Relaxed structures from a DFT study of interstitial Ru at the Lomer edge dislocation in Si (Fd-3m)

They can include metastable forms and reference structures, such as a clean host or a free molecule. Learned potentials proposed many of the starting structures, and made any amorphous part.

The defect in the perfect supercell (RuSi576, charge -2), relaxed in r2SCAN:
577
Lattice="20.0042 -18.8602 0 20.0042 18.8602 0 0 0 15.3993" pbc="T T T"
Si 20.003 -16.505 0
Si 22.224 -15.718 0
Si 15.559 -13.359 0
Si 22.227 -13.36 0.001
Si 17.782 -12.573 0
Si 24.447 -12.574 0
Si 11.113 -10.215 0
Si 17.782 -10.215 0
Si 24.441 -10.216 0.006
Si 13.336 -9.429 0
Si 20.004 -9.431 0
Si 26.66 -9.433 0.005
Si 13.336 -7.071 0
Si 20.008 -7.074 0
Si 8.889 -6.284 0
Si 15.56 -6.286 0
Si 22.232 -6.289 0
Si 8.89 -3.927 0
Si 15.56 -3.928 0
Si 22.231 -3.931 0
Si 4.441 -3.143 0
Si 11.113 -3.139 0
Si 17.783 -3.143 0
Si 24.455 -3.147 -0.001
Si 31.115 -3.131 0.004
Si 4.444 -0.785 -0.001
Si 11.114 -0.781 0
Si 17.782 -0.786 0
Si 24.452 -0.789 0
Si 31.114 -0.778 0.005
Si 37.782 -0.792 -0.001
Si 6.667 0.004 0
Si 13.337 0.006 0.001
Si 20.006 0 0
Si 26.676 -0.003 0
Si 33.339 0.002 0
Si 6.671 2.362 -0.001
Si 13.336 2.364 0
Si 20.003 2.358 0
Si 26.673 2.355 0.001
Si 33.34 2.358 0.001
Si 22.226 3.143 0
Si 28.894 3.145 0.001
Si 35.562 3.144 0
Si 8.892 3.155 0
Si 15.559 3.153 -0.001
Si 22.224 5.502 0
Si 28.894 5.502 0
Si 17.776 6.29 0.001
Si 24.448 6.287 0
Si 31.117 6.287 0
Si 24.448 8.645 -0.001
Si 19.993 9.427 -0.001
Si 26.671 9.431 -0.001
Si 19.997 11.786 -0.001
Si 26.67 11.789 0
Si 22.22 12.571 0
Si 22.223 14.929 -0.001
Si 17.769 15.71 0
Si 20 18.858 -0.001
Si 13.379 9.399 0.079
Si 18.891 -15.718 1.925
Si 18.892 -13.36 1.926
Si 25.566 -13.355 1.924
Si 14.446 -12.573 1.925
Si 21.114 -12.574 1.925
Si 14.447 -10.216 1.925
Si 21.112 -10.216 1.928
Si 27.795 -10.211 1.917
Si 10.001 -9.428 1.924
Si 16.669 -9.43 1.925
Si 23.333 -9.432 1.929
Si 10.001 -7.071 1.924
Si 16.671 -7.072 1.925
Si 23.345 -7.073 1.925
Si 30.009 -7.076 1.921
Si 12.224 -6.285 1.925
Si 18.895 -6.288 1.924
Si 25.57 -6.292 1.919
Si 32.232 -6.305 1.898
Si 5.555 -3.928 1.924
Si 12.225 -3.927 1.925
Si 18.896 -3.931 1.924
Si 25.566 -3.933 1.924
Si 32.226 -3.942 1.917
Si 27.791 -3.15 1.919
Si 7.778 -3.14 1.925
Si 14.448 -3.141 1.925
Si 21.119 -3.145 1.924
Si 34.447 -3.15 1.92
Si 1.109 -0.787 1.924
Si 7.78 -0.783 1.924
Si 14.448 -0.783 1.925
Si 21.117 -0.787 1.924
Si 27.785 -0.792 1.925
Si 34.449 -0.793 1.923
Si 3.332 0.001 1.925
Si 10.003 0.006 1.925
Si 16.672 0.002 1.924
Si 23.341 -0.002 1.924
Si 30.005 0.005 1.928
Si 36.67 -0.003 1.924
Si 3.335 2.358 1.924
Si 10.004 2.364 1.923
Si 16.669 2.359 1.923
Si 23.338 2.356 1.924
Si 30.004 2.36 1.928
Si 36.673 2.355 1.924
Si 5.558 3.147 1.924
Si 18.892 3.145 1.925
Si 25.561 3.143 1.925
Si 32.227 3.144 1.926
Si 12.226 3.155 1.925
Si 12.226 5.513 1.917
Si 18.889 5.503 1.923
Si 25.56 5.501 1.924
Si 32.228 5.501 1.926
Si 7.783 6.292 1.921
Si 14.454 6.277 1.934
Si 21.113 6.287 1.925
Si 27.783 6.288 1.925
Si 21.112 8.646 1.922
Si 27.783 8.646 1.924
Si 10.02 9.432 1.898
Si 16.68 9.426 1.934
Si 23.336 9.43 1.924
Si 16.657 11.782 1.916
Si 23.335 11.788 1.924
Si 18.881 12.568 1.924
Si 25.558 12.575 1.924
Si 18.887 14.927 1.923
Si 21.11 15.714 1.924
Si 14.467 8.63 1.956
Si 20.004 -16.504 3.85
Si 22.226 -15.716 3.85
Si 15.557 -13.361 3.85
Si 22.229 -13.358 3.85
Si 17.779 -12.574 3.85
Si 24.452 -12.572 3.849
Si 11.112 -10.214 3.85
Si 24.455 -10.214 3.85
Si 13.334 -9.429 3.849
Si 26.68 -9.433 3.845
Si 13.336 -7.071 3.85
Si 20.006 -7.074 3.85
Si 26.678 -7.075 3.849
Si 8.889 -6.284 3.85
Si 15.559 -6.286 3.85
Si 22.23 -6.289 3.849
Si 28.902 -6.292 3.847
Si 8.89 -3.927 3.85
Si 15.56 -3.928 3.85
Si 28.898 -3.934 3.849
Si 35.558 -3.936 3.847
Si 31.122 -3.15 3.845
Si 4.442 -3.142 3.85
Si 11.113 -3.14 3.85
Si 17.784 -3.145 3.849
Si 24.454 -3.147 3.849
Si 4.445 -0.784 3.849
Si 11.114 -0.782 3.85
Si 17.784 -0.789 3.848
Si 31.117 -0.792 3.85
Si 37.783 -0.79 3.849
Si 6.668 0.003 3.85
Si 20.006 -0.001 3.849
Si 26.674 -0.002 3.849
Si 33.339 -0.004 3.849
Si 6.67 2.361 3.849
Si 13.336 2.362 3.849
Si 20.004 2.356 3.849
Si 33.338 2.354 3.85
Si 8.893 3.149 3.849
Si 22.227 3.143 3.849
Si 35.561 3.141 3.85
Si 8.895 5.507 3.848
Si 22.227 5.501 3.849
Si 11.119 6.293 3.848
Si 24.449 6.287 3.849
Si 31.116 6.288 3.85
Si 24.451 8.645 3.848
Si 11.116 8.65 3.84
Si 26.672 9.432 3.848
Si 13.331 11.783 3.839
Si 19.999 11.787 3.848
Si 26.671 11.79 3.849
Si 15.554 12.566 3.847
Si 22.223 12.572 3.849
Si 22.224 14.93 3.849
Si 17.776 15.712 3.849
Si 20.001 18.858 3.849
Si 17.779 -10.216 3.851
Si 20.001 -9.432 3.852
Si 22.23 -3.931 3.85
Si 24.451 -0.789 3.85
Si 13.337 0.004 3.85
Si 26.672 2.356 3.85
Si 15.563 3.138 3.854
Si 28.893 3.147 3.852
Si 15.563 5.492 3.855
Si 28.893 5.504 3.851
Si 17.784 6.285 3.853
Si 17.792 8.643 3.855
Si 13.341 9.426 3.857
Si 20.01 9.428 3.854
Si 18.891 -15.718 5.774
Si 18.893 -13.36 5.774
Si 25.565 -13.356 5.775
Si 14.445 -12.574 5.774
Si 21.116 -12.574 5.775
Si 14.444 -10.216 5.775
Si 21.117 -10.216 5.775
Si 27.789 -10.213 5.775
Si 10.001 -9.428 5.775
Si 16.666 -9.43 5.774
Si 23.341 -9.432 5.775
Si 10.001 -7.071 5.775
Si 16.671 -7.072 5.775
Si 23.342 -7.074 5.775
Si 30.01 -7.075 5.775
Si 12.224 -6.285 5.775
Si 18.894 -6.288 5.775
Si 25.566 -6.291 5.775
Si 32.236 -6.294 5.775
Si 5.555 -3.927 5.775
Si 12.225 -3.927 5.775
Si 18.895 -3.93 5.775
Si 25.565 -3.933 5.775
Si 32.227 -3.936 5.775
Si 7.778 -3.14 5.775
Si 14.448 -3.141 5.775
Si 21.118 -3.145 5.775
Si 27.789 -3.147 5.775
Si 34.45 -3.149 5.775
Si 1.11 -0.787 5.774
Si 7.78 -0.782 5.775
Si 14.448 -0.784 5.775
Si 21.117 -0.787 5.775
Si 27.785 -0.789 5.775
Si 34.449 -0.791 5.775
Si 3.332 0.001 5.775
Si 10.003 0.005 5.775
Si 16.674 -0.006 5.775
Si 23.34 -0.001 5.775
Si 30.007 -0.002 5.775
Si 36.672 -0.003 5.775
Si 16.674 2.348 5.775
Si 3.335 2.359 5.775
Si 10.004 2.363 5.775
Si 23.338 2.357 5.775
Si 30.005 2.356 5.775
Si 36.673 2.355 5.775
Si 5.558 3.146 5.775
Si 12.227 3.149 5.775
Si 18.895 3.141 5.775
Si 25.561 3.143 5.775
Si 32.228 3.143 5.775
Si 12.225 5.507 5.775
Si 18.895 5.499 5.775
Si 25.56 5.501 5.775
Si 32.227 5.5 5.774
Si 7.784 6.29 5.775
Si 14.452 6.285 5.775
Si 21.117 6.286 5.775
Si 27.781 6.291 5.774
Si 14.45 8.643 5.775
Si 21.125 8.645 5.775
Si 27.782 8.648 5.774
Si 10.011 9.425 5.775
Si 16.673 9.427 5.775
Si 23.344 9.43 5.775
Si 16.664 11.785 5.774
Si 23.336 11.788 5.774
Si 18.888 12.569 5.775
Si 25.558 12.575 5.775
Si 18.888 14.928 5.775
Si 21.111 15.715 5.774
Si 20.004 -16.504 7.7
Si 22.227 -15.716 7.7
Si 15.557 -13.361 7.699
Si 22.229 -13.358 7.7
Si 17.779 -12.574 7.699
Si 24.452 -12.572 7.701
Si 11.112 -10.215 7.7
Si 17.779 -10.216 7.698
Si 24.455 -10.214 7.7
Si 13.334 -9.429 7.7
Si 20.001 -9.431 7.697
Si 26.68 -9.433 7.705
Si 13.336 -7.071 7.7
Si 20.006 -7.073 7.7
Si 26.678 -7.074 7.702
Si 8.889 -6.284 7.7
Si 15.559 -6.286 7.7
Si 22.23 -6.289 7.701
Si 28.902 -6.292 7.704
Si 8.89 -3.927 7.7
Si 15.559 -3.928 7.7
Si 22.23 -3.931 7.7
Si 28.898 -3.934 7.702
Si 35.558 -3.936 7.702
Si 31.122 -3.15 7.705
Si 4.442 -3.142 7.7
Si 11.113 -3.14 7.7
Si 17.784 -3.145 7.701
Si 24.454 -3.147 7.701
Si 4.445 -0.784 7.7
Si 11.114 -0.782 7.7
Si 17.783 -0.788 7.702
Si 24.452 -0.788 7.7
Si 31.116 -0.792 7.7
Si 37.783 -0.789 7.7
Si 6.668 0.004 7.7
Si 13.337 0.004 7.7
Si 20.006 -0.001 7.701
Si 26.675 -0.002 7.701
Si 33.339 -0.004 7.701
Si 6.67 2.362 7.701
Si 13.336 2.362 7.702
Si 20.004 2.356 7.701
Si 26.672 2.356 7.7
Si 33.339 2.355 7.699
Si 8.893 3.15 7.701
Si 15.563 3.138 7.696
Si 22.227 3.143 7.701
Si 28.893 3.147 7.698
Si 35.561 3.141 7.7
Si 8.895 5.508 7.703
Si 15.563 5.491 7.695
Si 22.227 5.501 7.701
Si 28.893 5.504 7.698
Si 11.119 6.293 7.704
Si 17.783 6.285 7.697
Si 24.449 6.287 7.7
Si 31.116 6.288 7.699
Si 17.792 8.643 7.695
Si 24.451 8.645 7.701
Si 11.116 8.651 7.711
Si 13.341 9.427 7.693
Si 20.011 9.428 7.696
Si 26.672 9.432 7.701
Si 13.331 11.784 7.71
Si 20 11.787 7.701
Si 26.671 11.79 7.7
Si 15.555 12.566 7.702
Si 22.223 12.572 7.7
Si 22.224 14.93 7.7
Si 17.776 15.712 7.701
Si 20.001 18.858 7.7
Si 18.891 -15.718 9.624
Si 18.892 -13.36 9.623
Si 25.566 -13.355 9.626
Si 14.447 -12.573 9.624
Si 21.114 -12.574 9.624
Si 14.447 -10.215 9.624
Si 21.112 -10.216 9.621
Si 27.795 -10.21 9.633
Si 10.001 -9.429 9.625
Si 16.669 -9.43 9.624
Si 23.333 -9.432 9.621
Si 10.001 -7.071 9.625
Si 16.671 -7.072 9.624
Si 23.345 -7.074 9.625
Si 30.01 -7.075 9.63
Si 12.224 -6.285 9.625
Si 18.895 -6.288 9.625
Si 25.57 -6.291 9.631
Si 5.555 -3.928 9.625
Si 12.225 -3.927 9.625
Si 18.895 -3.931 9.625
Si 25.566 -3.933 9.626
Si 32.227 -3.942 9.632
Si 7.778 -3.14 9.625
Si 14.448 -3.141 9.625
Si 21.119 -3.145 9.626
Si 27.79 -3.15 9.631
Si 34.447 -3.149 9.629
Si 1.11 -0.788 9.625
Si 7.78 -0.783 9.625
Si 14.448 -0.783 9.625
Si 21.117 -0.787 9.626
Si 27.786 -0.791 9.625
Si 34.449 -0.792 9.626
Si 3.332 0.001 9.624
Si 10.003 0.006 9.625
Si 16.671 0.002 9.626
Si 23.341 -0.002 9.626
Si 30.005 0.006 9.621
Si 36.671 -0.004 9.625
Si 3.335 2.358 9.625
Si 10.004 2.364 9.627
Si 16.668 2.359 9.628
Si 23.338 2.357 9.625
Si 30.004 2.361 9.621
Si 36.673 2.355 9.624
Si 5.558 3.147 9.626
Si 18.892 3.145 9.625
Si 25.561 3.143 9.625
Si 32.228 3.144 9.624
Si 12.226 3.156 9.626
Si 12.226 5.514 9.635
Si 18.889 5.503 9.627
Si 25.56 5.501 9.625
Si 32.228 5.501 9.624
Si 7.784 6.293 9.63
Si 14.455 6.278 9.616
Si 21.113 6.287 9.625
Si 27.782 6.288 9.625
Si 14.468 8.63 9.593
Si 21.113 8.645 9.627
Si 27.783 8.646 9.625
Si 16.681 9.426 9.616
Si 23.336 9.43 9.625
Si 16.658 11.782 9.633
Si 23.335 11.788 9.625
Si 18.881 12.568 9.625
Si 25.558 12.575 9.625
Si 18.887 14.927 9.626
Si 21.11 15.715 9.625
Si 32.233 -6.305 9.652
Si 10.02 9.433 9.653
Si 20.003 -16.505 11.549
Si 22.225 -15.718 11.549
Si 15.559 -13.359 11.549
Si 22.227 -13.36 11.549
Si 17.781 -12.573 11.549
Si 24.447 -12.574 11.549
Si 11.113 -10.215 11.549
Si 17.782 -10.215 11.549
Si 24.441 -10.216 11.544
Si 13.336 -9.429 11.549
Si 20.004 -9.431 11.549
Si 26.66 -9.433 11.546
Si 13.336 -7.071 11.549
Si 20.008 -7.074 11.549
Si 8.889 -6.284 11.55
Si 15.559 -6.286 11.55
Si 8.89 -3.927 11.55
Si 15.56 -3.928 11.55
Si 4.441 -3.143 11.549
Si 11.113 -3.139 11.55
Si 31.116 -3.131 11.545
Si 4.444 -0.785 11.549
Si 24.453 -0.789 11.55
Si 31.114 -0.777 11.544
Si 6.667 0.004 11.55
Si 13.337 0.006 11.549
Si 33.339 0.002 11.549
Si 26.673 2.356 11.549
Si 33.34 2.358 11.549
Si 22.227 3.143 11.55
Si 28.895 3.145 11.549
Si 35.562 3.144 11.549
Si 28.894 5.502 11.549
Si 17.776 6.29 11.549
Si 24.448 6.287 11.55
Si 31.117 6.287 11.549
Si 13.38 9.398 11.47
Si 19.997 11.786 11.55
Si 26.67 11.789 11.55
Si 22.22 12.571 11.549
Si 17.77 15.71 11.55
Si 19.999 18.857 11.549
Si 26.688 -7.077 11.554
Si 22.232 -6.29 11.55
Si 28.922 -6.306 11.568
Si 22.231 -3.931 11.55
Si 28.904 -3.943 11.554
Si 35.553 -3.943 11.554
Si 17.783 -3.143 11.55
Si 24.455 -3.147 11.551
Si 11.114 -0.781 11.55
Si 17.782 -0.786 11.55
Si 37.782 -0.792 11.55
Si 20.005 0 11.55
Si 26.676 -0.003 11.55
Si 6.671 2.362 11.55
Si 13.336 2.364 11.55
Si 20.003 2.358 11.55
Si 8.892 3.156 11.55
Si 15.558 3.154 11.551
Si 8.9 5.515 11.555
Si 15.551 5.512 11.556
Si 22.225 5.501 11.55
Si 11.122 6.319 11.562
Si 17.768 8.648 11.555
Si 24.448 8.645 11.55
Si 11.129 8.668 11.578
Si 19.994 9.427 11.55
Si 26.67 9.431 11.55
Si 13.317 11.764 11.578
Si 15.529 12.554 11.56
Si 22.223 14.929 11.55
Si 18.894 -15.714 13.474
Si 18.895 -13.357 13.474
Si 25.554 -13.367 13.474
Si 14.447 -12.573 13.474
Si 21.117 -12.572 13.474
Si 14.448 -10.215 13.474
Si 21.117 -10.215 13.474
Si 27.742 -10.229 13.475
Si 29.912 -9.467 13.475
Si 10.001 -9.429 13.474
Si 16.67 -9.43 13.474
Si 23.337 -9.432 13.475
Si 10.001 -7.071 13.474
Si 16.672 -7.072 13.474
Si 23.346 -7.074 13.475
Si 30.043 -7.098 13.475
Si 12.224 -6.285 13.474
Si 18.896 -6.288 13.474
Si 25.569 -6.292 13.475
Si 32.231 -6.186 13.476
Si 5.555 -3.928 13.474
Si 12.225 -3.927 13.474
Si 18.895 -3.93 13.475
Si 25.568 -3.934 13.475
Si 32.227 -3.886 13.474
Si 7.777 -3.14 13.474
Si 14.448 -3.14 13.475
Si 21.119 -3.145 13.475
Si 27.792 -3.149 13.475
Si 34.454 -3.131 13.474
Si 1.107 -0.79 13.474
Si 7.779 -0.783 13.474
Si 14.447 -0.782 13.475
Si 21.117 -0.787 13.475
Si 27.787 -0.792 13.475
Si 34.456 -0.777 13.474
Si 3.329 -0.003 13.474
Si 10.002 0.007 13.475
Si 16.671 0.003 13.475
Si 23.34 -0.001 13.475
Si 30.007 0.002 13.475
Si 36.675 0.005 13.475
Si 3.331 2.353 13.474
Si 10.003 2.365 13.475
Si 16.668 2.361 13.475
Si 23.338 2.357 13.475
Si 30.005 2.358 13.475
Si 36.677 2.36 13.474
Si 5.551 3.14 13.474
Si 18.891 3.146 13.475
Si 25.561 3.142 13.475
Si 32.228 3.143 13.474
Si 12.225 3.154 13.475
Si 12.225 5.509 13.476
Si 18.888 5.504 13.475
Si 25.56 5.5 13.475
Si 32.229 5.501 13.474
Si 7.768 6.28 13.475
Si 14.434 6.318 13.475
Si 21.111 6.287 13.475
Si 27.782 6.288 13.474
Si 21.11 8.645 13.474
Si 27.783 8.646 13.474
Si 14.412 8.668 13.475
Si 16.635 9.431 13.475
Si 23.334 9.43 13.474
Ru 12.219 10.22 13.472
Si 16.661 11.783 13.473
Si 23.334 11.788 13.474
Si 18.881 12.568 13.474
Si 25.557 12.574 13.474
Si 18.885 14.926 13.475
Si 21.107 15.713 13.474
Si 26.688 -7.077 15.396
Si 28.921 -6.306 15.381
Si 28.904 -3.943 15.396
Si 35.552 -3.943 15.394
Si 8.899 5.514 15.395
Si 15.551 5.511 15.394
Si 11.121 6.319 15.389
Si 17.768 8.648 15.394
Si 11.129 8.668 15.372
Si 13.317 11.765 15.372
Si 15.53 12.554 15.387
